Relaxed structures from a DFT study of an adlayer of N(CH3)2 on Mo/N-terminated β-Mo2N(001)

They can include metastable forms and reference structures, such as a clean host or a free molecule. Learned potentials proposed many of the starting structures, and made any amorphous part.

A slab (C8H24Mo72N40), relaxed in rev-vdW-DF2 with the first 72 atoms held:
144
Lattice="12.0037 0 0 -3.0009 9.0027 0 0 0 27.5" pbc="T T F"
Mo 1.511 1.5 6
Mo 7.512 1.5 6
Mo -1.49 4.501 6
Mo 4.511 4.501 6
Mo 1.51 7.502 6
Mo 7.512 7.502 6
N 0.01 0 6.094
N 6.012 0 6.094
N 3.011 3.001 6.094
N 9.013 3.001 6.094
N 0.01 6.002 6.094
N 6.012 6.002 6.094
Mo 4.511 1.5 6.189
Mo 10.513 1.5 6.189
Mo 1.511 4.501 6.189
Mo 7.512 4.501 6.189
Mo -1.49 7.502 6.189
Mo 4.511 7.502 6.189
Mo 3.011 0 7.997
Mo 9.013 0 7.997
Mo 0.01 3.001 7.997
Mo 6.012 3.001 7.997
Mo 3.011 6.002 7.997
Mo 9.013 6.002 7.997
N 1.511 1.5 8.091
N 7.512 1.5 8.091
N -1.49 4.501 8.091
N 4.511 4.501 8.091
N 1.51 7.502 8.091
N 7.512 7.502 8.091
Mo 0.01 0 8.185
Mo 6.012 0 8.185
Mo 3.011 3.001 8.185
Mo 9.013 3.001 8.185
Mo 0.01 6.002 8.185
Mo 6.012 6.002 8.185
Mo 4.511 1.5 9.993
Mo 10.513 1.5 9.993
Mo 1.511 4.501 9.993
Mo 7.512 4.501 9.993
Mo -1.49 7.502 9.993
Mo 4.511 7.502 9.993
N 3.011 0 10.088
N 9.013 0 10.088
N 0.01 3.001 10.088
N 6.012 3.001 10.088
N 3.011 6.002 10.088
N 9.013 6.002 10.088
Mo 1.511 1.5 10.182
Mo 7.512 1.5 10.182
Mo -1.49 4.501 10.182
Mo 4.511 4.501 10.182
Mo 1.51 7.502 10.182
Mo 7.512 7.502 10.182
Mo 0.01 0 11.99
Mo 6.012 0 11.99
Mo 3.011 3.001 11.99
Mo 9.013 3.001 11.99
Mo 0.01 6.002 11.99
Mo 6.012 6.002 11.99
N 4.511 1.5 12.084
N 10.513 1.5 12.084
N 1.511 4.501 12.084
N 7.512 4.501 12.084
N -1.49 7.502 12.084
N 4.511 7.502 12.084
Mo 3.011 0 12.178
Mo 9.013 0 12.178
Mo 0.01 3.001 12.178
Mo 6.012 3.001 12.178
Mo 3.011 6.002 12.178
Mo 9.013 6.002 12.178
N 0 0.01 14.032
N 6.001 0.01 14.032
N -0.008 5.984 14.038
N 5.994 5.984 14.039
Mo 1.485 1.5 14.058
Mo 7.486 1.5 14.06
N 3.007 3.004 14.068
N 9.009 3.004 14.068
Mo 1.531 7.507 14.11
Mo 7.533 7.507 14.111
Mo 4.466 4.465 14.229
Mo 10.468 4.465 14.229
Mo -1.484 7.48 14.25
Mo 4.518 7.48 14.25
Mo 4.48 1.475 14.262
Mo 10.482 1.475 14.262
Mo 1.481 4.482 14.258
Mo 7.483 4.483 14.258
Mo 3.062 0.065 15.915
Mo 9.063 0.065 15.915
Mo -0.004 5.933 16.016
Mo 5.997 5.934 16.017
Mo 3.081 6.122 16.044
Mo 9.083 6.122 16.044
N 1.491 1.4 16.121
N 7.493 1.4 16.123
Mo 0.126 3.043 16.071
Mo 6.128 3.044 16.07
Mo 3.016 8.831 16.1
Mo 9.016 8.83 16.1
Mo 2.893 3.06 16.159
Mo 8.895 3.06 16.159
N 1.395 7.462 16.204
N 7.396 7.462 16.205
N 4.484 4.47 16.404
N 10.486 4.47 16.404
N 1.451 3.267 17.894
N 7.452 3.271 17.894
H -0.501 7.337 17.895
H 5.501 7.337 17.894
N 3.389 7.497 17.892
N 9.391 7.498 17.892
H 1.372 5.379 18.028
H 7.373 5.383 18.027
H 1.501 1.195 18.388
H 7.499 1.199 18.387
H 1.369 7.715 18.531
H 7.371 7.721 18.531
C -1.346 7.363 18.607
C 4.656 7.364 18.606
C 1.358 4.492 18.685
C 7.359 4.495 18.683
C 1.446 2.17 18.88
C 7.445 2.174 18.88
C 2.376 7.669 18.95
C 8.378 7.673 18.95
H -1.322 6.435 19.212
H 4.68 6.437 19.213
H 0.43 4.507 19.292
H 6.431 4.511 19.29
H -1.159 8.213 19.295
H 4.843 8.215 19.293
H 2.219 4.59 19.377
H 8.22 4.594 19.375
H 0.518 2.2 19.487
H 6.517 2.205 19.485
H 2.558 8.611 19.503
H 8.562 8.616 19.502
H 2.309 2.268 19.568
H 8.307 2.27 19.569
H 2.421 6.841 19.685
H 8.422 6.847 19.687

A slab (C8H24Mo72N40), relaxed in rev-vdW-DF2 with the first 72 atoms held:
144
Lattice="12.0037 0 0 -3.0009 9.0027 0 0 0 27.5" pbc="T T F"
Mo 1.511 1.5 6
Mo 7.512 1.5 6
Mo -1.49 4.501 6
Mo 4.511 4.501 6
Mo 1.51 7.502 6
Mo 7.512 7.502 6
N 0.01 0 6.094
N 6.012 0 6.094
N 3.011 3.001 6.094
N 9.013 3.001 6.094
N 0.01 6.002 6.094
N 6.012 6.002 6.094
Mo 4.511 1.5 6.189
Mo 10.513 1.5 6.189
Mo 1.511 4.501 6.189
Mo 7.512 4.501 6.189
Mo -1.49 7.502 6.189
Mo 4.511 7.502 6.189
Mo 3.011 0 7.997
Mo 9.013 0 7.997
Mo 0.01 3.001 7.997
Mo 6.012 3.001 7.997
Mo 3.011 6.002 7.997
Mo 9.013 6.002 7.997
N 1.511 1.5 8.091
N 7.512 1.5 8.091
N -1.49 4.501 8.091
N 4.511 4.501 8.091
N 1.51 7.502 8.091
N 7.512 7.502 8.091
Mo 0.01 0 8.185
Mo 6.012 0 8.185
Mo 3.011 3.001 8.185
Mo 9.013 3.001 8.185
Mo 0.01 6.002 8.185
Mo 6.012 6.002 8.185
Mo 4.511 1.5 9.993
Mo 10.513 1.5 9.993
Mo 1.511 4.501 9.993
Mo 7.512 4.501 9.993
Mo -1.49 7.502 9.993
Mo 4.511 7.502 9.993
N 3.011 0 10.088
N 9.013 0 10.088
N 0.01 3.001 10.088
N 6.012 3.001 10.088
N 3.011 6.002 10.088
N 9.013 6.002 10.088
Mo 1.511 1.5 10.182
Mo 7.512 1.5 10.182
Mo -1.49 4.501 10.182
Mo 4.511 4.501 10.182
Mo 1.51 7.502 10.182
Mo 7.512 7.502 10.182
Mo 0.01 0 11.99
Mo 6.012 0 11.99
Mo 3.011 3.001 11.99
Mo 9.013 3.001 11.99
Mo 0.01 6.002 11.99
Mo 6.012 6.002 11.99
N 4.511 1.5 12.084
N 10.513 1.5 12.084
N 1.511 4.501 12.084
N 7.512 4.501 12.084
N -1.49 7.502 12.084
N 4.511 7.502 12.084
Mo 3.011 0 12.178
Mo 9.013 0 12.178
Mo 0.01 3.001 12.178
Mo 6.012 3.001 12.178
Mo 3.011 6.002 12.178
Mo 9.013 6.002 12.178
N 3.011 3.009 14.037
N 9.017 3.009 14.032
N 0.011 6.007 14.047
N 6.013 5.992 14.037
N -2.994 8.995 14.039
N 3.015 8.995 14.045
Mo 1.506 1.521 14.133
Mo 7.527 1.508 14.099
Mo 4.501 4.514 14.146
Mo 10.483 4.501 14.106
Mo 4.525 1.486 14.239
Mo 10.519 1.478 14.243
Mo -1.512 7.452 14.248
Mo 1.461 7.501 14.194
Mo 7.462 7.489 14.172
Mo 1.528 4.469 14.275
Mo 7.537 4.499 14.282
Mo 4.502 7.462 14.254
Mo 6.037 3.035 15.923
Mo 9.057 0.101 16.025
Mo 0.098 3.19 16.032
Mo 3.028 6.003 15.959
Mo 9.03 6.048 15.987
Mo -2.953 8.933 16.02
Mo 3.004 8.901 16.028
Mo 3.038 0.077 16.056
Mo 3.13 2.763 16.112
Mo 9.081 2.804 16.104
Mo 0.069 5.917 16.125
N 1.407 1.506 16.227
N 7.404 1.475 16.186
N 10.412 4.508 16.184
Mo 6.057 5.95 16.17
N 4.467 4.489 16.251
N 7.485 7.526 16.306
N 1.486 7.473 16.362
H 5.519 1.05 17.909
H 11.522 1.212 17.866
N 3.41 1.303 17.892
N 9.402 1.346 17.868
N 0.416 4.663 17.89
H 2.546 4.853 17.919
H 6.38 3.422 18.082
N 6.394 5.567 18.178
H 8.545 5.702 18.224
H 7.384 1.503 18.507
H 1.414 1.665 18.53
H 10.398 4.387 18.505
C 4.651 0.997 18.597
C 10.668 1.145 18.568
C 1.674 4.897 18.603
H 4.865 4.198 18.67
C 5.958 4.305 18.692
C 7.606 6.047 18.781
H 7.651 7.143 18.782
C 2.37 1.325 18.937
C 8.377 1.333 18.925
C -0.629 4.65 18.928
H 10.695 0.169 19.088
H 1.671 5.882 19.109
H 1.618 8.996 19.064
H 10.845 1.928 19.33
H 2.231 0.321 19.385
H 4.868 1.734 19.397
H 1.858 4.123 19.374
H -0.715 5.642 19.416
H 8.373 0.362 19.46
H 8.582 2.13 19.67
H -0.377 3.915 19.718
H 6.324 4.112 19.718
H 2.664 2.017 19.751
H 7.737 5.677 19.815

A slab (C10H30Mo72N41), relaxed in rev-vdW-DF2 with the first 72 atoms held:
153
Lattice="12.0037 0 0 -3.0009 9.0027 0 0 0 27.5" pbc="T T F"
Mo 1.511 1.5 6
Mo 7.512 1.5 6
Mo -1.49 4.501 6
Mo 4.511 4.501 6
Mo 1.51 7.502 6
Mo 7.512 7.502 6
N 0.01 0 6.094
N 6.012 0 6.094
N 3.011 3.001 6.094
N 9.013 3.001 6.094
N 0.01 6.002 6.094
N 6.012 6.002 6.094
Mo 4.511 1.5 6.189
Mo 10.513 1.5 6.189
Mo 1.511 4.501 6.189
Mo 7.512 4.501 6.189
Mo -1.49 7.502 6.189
Mo 4.511 7.502 6.189
Mo 3.011 0 7.997
Mo 9.013 0 7.997
Mo 0.01 3.001 7.997
Mo 6.012 3.001 7.997
Mo 3.011 6.002 7.997
Mo 9.013 6.002 7.997
N 1.511 1.5 8.091
N 7.512 1.5 8.091
N -1.49 4.501 8.091
N 4.511 4.501 8.091
N 1.51 7.502 8.091
N 7.512 7.502 8.091
Mo 0.01 0 8.185
Mo 6.012 0 8.185
Mo 3.011 3.001 8.185
Mo 9.013 3.001 8.185
Mo 0.01 6.002 8.185
Mo 6.012 6.002 8.185
Mo 4.511 1.5 9.993
Mo 10.513 1.5 9.993
Mo 1.511 4.501 9.993
Mo 7.512 4.501 9.993
Mo -1.49 7.502 9.993
Mo 4.511 7.502 9.993
N 3.011 0 10.088
N 9.013 0 10.088
N 0.01 3.001 10.088
N 6.012 3.001 10.088
N 3.011 6.002 10.088
N 9.013 6.002 10.088
Mo 1.511 1.5 10.182
Mo 7.512 1.5 10.182
Mo -1.49 4.501 10.182
Mo 4.511 4.501 10.182
Mo 1.51 7.502 10.182
Mo 7.512 7.502 10.182
Mo 0.01 0 11.99
Mo 6.012 0 11.99
Mo 3.011 3.001 11.99
Mo 9.013 3.001 11.99
Mo 0.01 6.002 11.99
Mo 6.012 6.002 11.99
N 4.511 1.5 12.084
N 10.513 1.5 12.084
N 1.511 4.501 12.084
N 7.512 4.501 12.084
N -1.49 7.502 12.084
N 4.511 7.502 12.084
Mo 3.011 0 12.178
Mo 9.013 0 12.178
Mo 0.01 3.001 12.178
Mo 6.012 3.001 12.178
Mo 3.011 6.002 12.178
Mo 9.013 6.002 12.178
N 0.01 0.002 14.04
N 6.009 -0.001 14.05
N 2.997 3.007 14.031
N 9.024 2.993 14.018
N 0.001 6.018 14.043
N 6.015 6.002 14.026
Mo 7.501 1.497 14.08
Mo 4.53 4.497 14.139
Mo 10.509 4.476 14.109
Mo 7.527 7.493 14.124
Mo 1.465 1.482 14.166
Mo 4.484 1.481 14.24
Mo 7.497 4.516 14.245
Mo 1.499 7.484 14.172
Mo 10.504 1.498 14.269
Mo 1.49 4.475 14.259
Mo -1.534 7.468 14.286
Mo 4.458 7.491 14.252
Mo 9.022 0.001 15.895
Mo 9.022 6.055 15.928
Mo 3.076 0.055 16.041
Mo 3.023 2.969 16.011
Mo 6.17 3.034 16.007
Mo 0.062 3.117 16.048
Mo 3.158 6.081 16.017
Mo 5.725 0.029 16.131
Mo 8.858 3.005 16.087
Mo 0.012 5.821 16.125
Mo 5.858 6.04 16.086
N 7.467 1.34 16.15
N 10.37 4.465 16.183
N 7.469 7.465 16.239
Mo 8.99 8.993 16.207
N 1.49 1.518 16.306
N 4.522 4.395 16.251
N 1.438 7.348 16.265
N 4.282 0.357 17.908
N 7.568 3.293 17.881
N 0.275 4.461 17.913
N 4.626 6.517 17.861
H 4.267 2.481 17.956
H 2.38 4.487 18.017
H 7.393 5.408 18.018
H 5.614 8.444 17.971
N -2.927 8.862 18.217
H 9.233 6.768 18.32
H 3.845 8.466 18.319
H 7.6 1.25 18.421
H 10.225 4.393 18.421
C 4.764 7.858 18.42
H 1.339 7.317 18.505
C 4.075 1.616 18.622
H 0.346 1.906 18.569
C 1.507 4.452 18.688
C 7.563 4.527 18.66
H 4.489 4.553 18.664
C 7.666 2.228 18.889
C -0.806 4.479 18.909
C 8.893 7.626 18.933
C 1.176 8.309 18.937
H 3.051 1.679 19.036
C 4.491 5.596 19
C 0.109 0.987 19.119
H 8.51 4.674 19.211
H 7.833 7.443 19.217
H 1.586 3.55 19.328
H 8.627 2.295 19.44
H 6.766 4.494 19.42
H 1.56 5.329 19.362
H 0.175 8.323 19.412
H 4.784 1.729 19.468
H -0.779 5.418 19.498
H 5.021 7.831 19.497
H 11.13 1.14 19.617
H 6.853 2.32 19.637
H -0.702 3.639 19.623
H 3.564 5.796 19.565
H 5.327 5.733 19.709
H 1.925 8.476 19.74
H 0.862 0.84 19.923
H -2.506 7.609 19.862

A slab (C10H30Mo72N41), relaxed in rev-vdW-DF2 with the first 72 atoms held:
153
Lattice="12.0037 0 0 -3.0009 9.0027 0 0 0 27.5" pbc="T T F"
Mo 1.511 1.5 6
Mo 7.512 1.5 6
Mo -1.49 4.501 6
Mo 4.511 4.501 6
Mo 1.51 7.502 6
Mo 7.512 7.502 6
N 0.01 0 6.094
N 6.012 0 6.094
N 3.011 3.001 6.094
N 9.013 3.001 6.094
N 0.01 6.002 6.094
N 6.012 6.002 6.094
Mo 4.511 1.5 6.189
Mo 10.513 1.5 6.189
Mo 1.511 4.501 6.189
Mo 7.512 4.501 6.189
Mo -1.49 7.502 6.189
Mo 4.511 7.502 6.189
Mo 3.011 0 7.997
Mo 9.013 0 7.997
Mo 0.01 3.001 7.997
Mo 6.012 3.001 7.997
Mo 3.011 6.002 7.997
Mo 9.013 6.002 7.997
N 1.511 1.5 8.091
N 7.512 1.5 8.091
N -1.49 4.501 8.091
N 4.511 4.501 8.091
N 1.51 7.502 8.091
N 7.512 7.502 8.091
Mo 0.01 0 8.185
Mo 6.012 0 8.185
Mo 3.011 3.001 8.185
Mo 9.013 3.001 8.185
Mo 0.01 6.002 8.185
Mo 6.012 6.002 8.185
Mo 4.511 1.5 9.993
Mo 10.513 1.5 9.993
Mo 1.511 4.501 9.993
Mo 7.512 4.501 9.993
Mo -1.49 7.502 9.993
Mo 4.511 7.502 9.993
N 3.011 0 10.088
N 9.013 0 10.088
N 0.01 3.001 10.088
N 6.012 3.001 10.088
N 3.011 6.002 10.088
N 9.013 6.002 10.088
Mo 1.511 1.5 10.182
Mo 7.512 1.5 10.182
Mo -1.49 4.501 10.182
Mo 4.511 4.501 10.182
Mo 1.51 7.502 10.182
Mo 7.512 7.502 10.182
Mo 0.01 0 11.99
Mo 6.012 0 11.99
Mo 3.011 3.001 11.99
Mo 9.013 3.001 11.99
Mo 0.01 6.002 11.99
Mo 6.012 6.002 11.99
N 4.511 1.5 12.084
N 10.513 1.5 12.084
N 1.511 4.501 12.084
N 7.512 4.501 12.084
N -1.49 7.502 12.084
N 4.511 7.502 12.084
Mo 3.011 0 12.178
Mo 9.013 0 12.178
Mo 0.01 3.001 12.178
Mo 6.012 3.001 12.178
Mo 3.011 6.002 12.178
Mo 9.013 6.002 12.178
N 2.992 2.997 14.031
N 9.022 2.996 14.018
N 0.006 6.014 14.043
N 6.012 6.003 14.022
N 6.007 0.002 14.05
Mo 7.503 1.496 14.121
Mo -1.488 4.481 14.092
Mo 4.529 4.493 14.128
Mo 7.528 7.5 14.137
N -2.993 8.999 14.051
Mo 1.464 1.466 14.187
Mo 4.479 1.477 14.244
Mo 7.487 4.518 14.24
Mo 1.495 7.484 14.167
Mo 10.494 1.492 14.253
Mo 1.489 4.473 14.261
Mo -1.518 7.475 14.274
Mo 4.466 7.501 14.256
Mo 9.024 0.016 15.907
Mo 9.008 6.028 15.918
Mo 3.089 0.059 16.048
Mo 3.018 2.982 16.008
Mo 0.071 3.115 16.04
Mo 6.17 3.062 15.998
Mo 3.155 6.079 16.024
Mo 5.741 0.03 16.134
Mo 8.854 2.978 16.074
Mo 0.004 5.827 16.124
Mo 5.851 6.064 16.09
Mo 11.972 0.01 16.224
N 7.452 1.346 16.215
N 4.523 4.406 16.23
N 10.375 4.45 16.159
N 1.5 1.507 16.32
N 1.446 7.348 16.26
N 7.475 7.471 16.251
N 7.652 3.456 17.846
N 4.321 0.346 17.914
N 0.281 4.45 17.904
N 4.611 6.442 17.9
H 4.868 8.561 17.879
H 4.378 2.463 17.96
H 2.383 4.575 18.001
H 8.705 5.356 17.992
N 11.922 0.017 18.247
H 6.941 5.435 18.258
H 10.253 4.142 18.438
C 7.824 4.793 18.409
H 1.115 1.726 18.531
H 1.355 7.306 18.505
H 7.61 7.392 18.51
H 7.348 1.49 18.576
C 4.207 1.609 18.643
H 4.556 4.424 18.582
C 4.706 7.729 18.589
C 1.515 4.505 18.675
C -0.8 4.403 18.904
C 1.169 8.295 18.933
C 7.618 2.482 18.952
C 4.567 5.443 18.981
C 0.578 0.973 19.112
H 3.22 1.715 19.128
H 3.782 7.966 19.149
C 8.25 8.054 19.096
H 1.638 3.615 19.325
H 1.533 5.39 19.343
H 5.54 7.735 19.315
H 4.974 1.688 19.439
H -0.906 5.379 19.422
H 0.148 8.302 19.362
H 8.602 2.41 19.457
H 8.037 4.761 19.495
H 5.45 5.543 19.643
H 3.68 5.593 19.623
H 6.871 2.778 19.713
H -0.58 3.639 19.674
H 8.989 7.44 19.656
H 1.29 0.465 19.796
H -0.166 1.485 19.758
H 1.874 8.461 19.773
H 7.626 8.57 19.855

A slab (C10H30Mo72N41), relaxed in rev-vdW-DF2 with the first 72 atoms held:
153
Lattice="12.0037 0 0 -3.0009 9.0027 0 0 0 27.5" pbc="T T F"
Mo 1.511 1.5 6
Mo 7.512 1.5 6
Mo -1.49 4.501 6
Mo 4.511 4.501 6
Mo 1.51 7.502 6
Mo 7.512 7.502 6
N 0.01 0 6.094
N 6.012 0 6.094
N 3.011 3.001 6.094
N 9.013 3.001 6.094
N 0.01 6.002 6.094
N 6.012 6.002 6.094
Mo 4.511 1.5 6.189
Mo 10.513 1.5 6.189
Mo 1.511 4.501 6.189
Mo 7.512 4.501 6.189
Mo -1.49 7.502 6.189
Mo 4.511 7.502 6.189
Mo 3.011 0 7.997
Mo 9.013 0 7.997
Mo 0.01 3.001 7.997
Mo 6.012 3.001 7.997
Mo 3.011 6.002 7.997
Mo 9.013 6.002 7.997
N 1.511 1.5 8.091
N 7.512 1.5 8.091
N -1.49 4.501 8.091
N 4.511 4.501 8.091
N 1.51 7.502 8.091
N 7.512 7.502 8.091
Mo 0.01 0 8.185
Mo 6.012 0 8.185
Mo 3.011 3.001 8.185
Mo 9.013 3.001 8.185
Mo 0.01 6.002 8.185
Mo 6.012 6.002 8.185
Mo 4.511 1.5 9.993
Mo 10.513 1.5 9.993
Mo 1.511 4.501 9.993
Mo 7.512 4.501 9.993
Mo -1.49 7.502 9.993
Mo 4.511 7.502 9.993
N 3.011 0 10.088
N 9.013 0 10.088
N 0.01 3.001 10.088
N 6.012 3.001 10.088
N 3.011 6.002 10.088
N 9.013 6.002 10.088
Mo 1.511 1.5 10.182
Mo 7.512 1.5 10.182
Mo -1.49 4.501 10.182
Mo 4.511 4.501 10.182
Mo 1.51 7.502 10.182
Mo 7.512 7.502 10.182
Mo 0.01 0 11.99
Mo 6.012 0 11.99
Mo 3.011 3.001 11.99
Mo 9.013 3.001 11.99
Mo 0.01 6.002 11.99
Mo 6.012 6.002 11.99
N 4.511 1.5 12.084
N 10.513 1.5 12.084
N 1.511 4.501 12.084
N 7.512 4.501 12.084
N -1.49 7.502 12.084
N 4.511 7.502 12.084
Mo 3.011 0 12.178
Mo 9.013 0 12.178
Mo 0.01 3.001 12.178
Mo 6.012 3.001 12.178
Mo 3.011 6.002 12.178
Mo 9.013 6.002 12.178
N 6.009 -0.001 14.043
N 9.024 3.003 14.023
N 6.024 5.997 14.028
Mo 7.509 7.491 14.033
N 0.016 0.004 14.052
Mo 7.489 1.502 14.052
N 3.001 2.999 14.055
N 0.004 6.014 14.052
Mo 1.464 1.472 14.217
Mo 10.482 1.492 14.24
Mo -1.494 4.48 14.155
Mo 1.49 4.473 14.249
Mo 4.53 4.506 14.16
Mo 7.48 4.503 14.249
Mo 1.511 7.482 14.183
Mo 4.467 7.497 14.242
Mo 4.475 1.478 14.255
Mo -1.507 7.444 14.291
Mo 9.033 0.054 15.871
Mo 2.96 2.975 16.035
Mo 6.17 3.045 16.007
Mo 3.148 6.071 16.018
Mo 9.064 6.196 16.015
Mo 3.116 0.04 16.063
Mo 5.766 0.008 16.119
N 7.464 1.373 16.124
Mo 8.884 3.024 16.087
Mo 0.043 3.066 16.082
Mo 0.068 5.723 16.148
Mo 5.818 6.003 16.085
N 7.398 7.502 16.091
Mo -2.977 8.952 16.121
N 10.357 4.486 16.246
N 4.483 4.363 16.282
N 1.441 7.332 16.272
N 1.488 1.471 16.394
N 4.59 6.537 17.846
N 4.427 0.332 17.939
N 7.582 3.312 17.866
N 0.31 4.294 17.931
H 7.38 5.419 17.946
N 9.256 7.614 17.875
H 5.577 8.466 17.921
H 4.306 2.454 18
H 2.422 4.246 18.029
H -0.644 7.525 17.991
H 3.812 8.512 18.185
H 7.624 1.278 18.441
H 7.205 7.54 18.417
C 4.714 7.896 18.357
H 10.265 4.335 18.47
C 7.572 4.563 18.612
H 1.617 7.296 18.555
C -1.513 7.688 18.643
C 4.234 1.583 18.675
C 1.543 4.13 18.687
H 4.478 4.59 18.69
C 7.723 2.264 18.887
C -0.762 4.182 18.931
C 8.179 7.719 18.871
C 4.463 5.639 19.006
C 1.515 8.3 18.987
H 8.533 4.752 19.126
H -1.408 8.681 19.128
H 3.249 1.595 19.18
H 1.582 3.14 19.183
H 8.172 8.725 19.337
H 8.711 2.329 19.385
H -0.749 3.18 19.405
H 6.794 4.541 19.395
H -1.489 6.923 19.444
H 4.914 7.917 19.447
H 5.007 1.723 19.455
H 1.632 4.901 19.479
H 3.529 5.836 19.559
H 0.63 8.319 19.646
H 2.385 8.493 19.644
H 6.952 2.378 19.675
H -0.622 4.932 19.735
H 5.296 5.799 19.714
H 8.327 6.98 19.684

A slab (C10H30Mo72N41), relaxed in rev-vdW-DF2 with the first 72 atoms held:
153
Lattice="12.0037 0 0 -3.0009 9.0027 0 0 0 27.5" pbc="T T F"
Mo 1.511 1.5 6
Mo 7.512 1.5 6
Mo -1.49 4.501 6
Mo 4.511 4.501 6
Mo 1.51 7.502 6
Mo 7.512 7.502 6
N 0.01 0 6.094
N 6.012 0 6.094
N 3.011 3.001 6.094
N 9.013 3.001 6.094
N 0.01 6.002 6.094
N 6.012 6.002 6.094
Mo 4.511 1.5 6.189
Mo 10.513 1.5 6.189
Mo 1.511 4.501 6.189
Mo 7.512 4.501 6.189
Mo -1.49 7.502 6.189
Mo 4.511 7.502 6.189
Mo 3.011 0 7.997
Mo 9.013 0 7.997
Mo 0.01 3.001 7.997
Mo 6.012 3.001 7.997
Mo 3.011 6.002 7.997
Mo 9.013 6.002 7.997
N 1.511 1.5 8.091
N 7.512 1.5 8.091
N -1.49 4.501 8.091
N 4.511 4.501 8.091
N 1.51 7.502 8.091
N 7.512 7.502 8.091
Mo 0.01 0 8.185
Mo 6.012 0 8.185
Mo 3.011 3.001 8.185
Mo 9.013 3.001 8.185
Mo 0.01 6.002 8.185
Mo 6.012 6.002 8.185
Mo 4.511 1.5 9.993
Mo 10.513 1.5 9.993
Mo 1.511 4.501 9.993
Mo 7.512 4.501 9.993
Mo -1.49 7.502 9.993
Mo 4.511 7.502 9.993
N 3.011 0 10.088
N 9.013 0 10.088
N 0.01 3.001 10.088
N 6.012 3.001 10.088
N 3.011 6.002 10.088
N 9.013 6.002 10.088
Mo 1.511 1.5 10.182
Mo 7.512 1.5 10.182
Mo -1.49 4.501 10.182
Mo 4.511 4.501 10.182
Mo 1.51 7.502 10.182
Mo 7.512 7.502 10.182
Mo 0.01 0 11.99
Mo 6.012 0 11.99
Mo 3.011 3.001 11.99
Mo 9.013 3.001 11.99
Mo 0.01 6.002 11.99
Mo 6.012 6.002 11.99
N 4.511 1.5 12.084
N 10.513 1.5 12.084
N 1.511 4.501 12.084
N 7.512 4.501 12.084
N -1.49 7.502 12.084
N 4.511 7.502 12.084
Mo 3.011 0 12.178
Mo 9.013 0 12.178
Mo 0.01 3.001 12.178
Mo 6.012 3.001 12.178
Mo 3.011 6.002 12.178
Mo 9.013 6.002 12.178
N 11.989 0.001 14.03
N 3.011 2.999 14.028
N 9.019 3.029 14.038
N 0.005 5.991 14.044
N 6.009 5.996 14.026
N 3.026 8.996 14.018
Mo 1.52 1.497 14.138
Mo 7.496 1.486 14.095
Mo 1.488 7.505 14.095
Mo 7.488 7.484 14.139
Mo 4.503 1.52 14.248
Mo 4.515 4.505 14.163
Mo 10.481 4.512 14.233
Mo -1.482 7.506 14.232
Mo 4.494 7.481 14.247
Mo 10.514 1.487 14.261
Mo 7.48 4.431 14.26
Mo 1.451 4.487 14.28
Mo 6.019 3.048 15.913
Mo 3.03 6.022 15.91
Mo 3.186 0.062 16.018
Mo 9.057 0.097 16.022
Mo 0.176 3.101 16.05
Mo -2.876 8.912 16.01
Mo 9.055 2.759 16.12
Mo 2.899 3.066 16.097
Mo 6.094 5.955 16.098
Mo 2.867 8.98 16.086
N 1.549 1.427 16.248
N 7.362 1.463 16.174
Mo -0.36 6.065 16.151
N 1.43 7.335 16.163
N 10.44 4.328 16.331
N 4.505 4.512 16.305
Mo 8.935 6.023 16.341
N 7.486 7.616 16.258
H 2.018 5.613 17.813
N 4.631 0.323 17.89
N 9.321 1.349 17.891
N 1.725 3.501 17.899
H 7.196 3.479 17.9
N 7.197 5.603 17.933
H 11.423 1.534 17.953
H 4.63 2.452 17.986
N -1.579 6.356 18.002
H -1.557 8.476 18.053
H 7.296 1.058 18.427
C 2.027 4.777 18.539
H 1.37 7.307 18.488
C 10.571 1.394 18.637
C 4.728 1.572 18.646
C 7.011 4.321 18.602
H 10.486 4.308 18.579
H 7.113 7.629 18.554
H 1.531 1.52 18.654
C -1.67 7.619 18.741
C 8.277 1.129 18.9
C 1.692 8.261 18.906
C 1.562 2.555 19.01
H 5.99 4.231 19.025
H 3.017 4.755 19.039
C -1.567 5.303 19.032
C 6.969 6.625 18.966
H 10.74 0.472 19.229
H 5.683 1.652 19.197
H 1.273 5.052 19.302
H 9.375 7.703 19.282
H 2.718 8.147 19.311
H 8.459 0.185 19.449
H 3.93 1.628 19.404
H 10.57 2.237 19.357
H 7.73 4.178 19.433
H 5.932 6.559 19.356
H -0.863 7.705 19.492
H 8.266 1.947 19.65
H 0.639 2.775 19.577
H 2.395 2.652 19.731
H -0.696 5.433 19.705
H 9.534 5.362 19.669
H 7.651 6.482 19.828
H 1.031 8.506 19.761
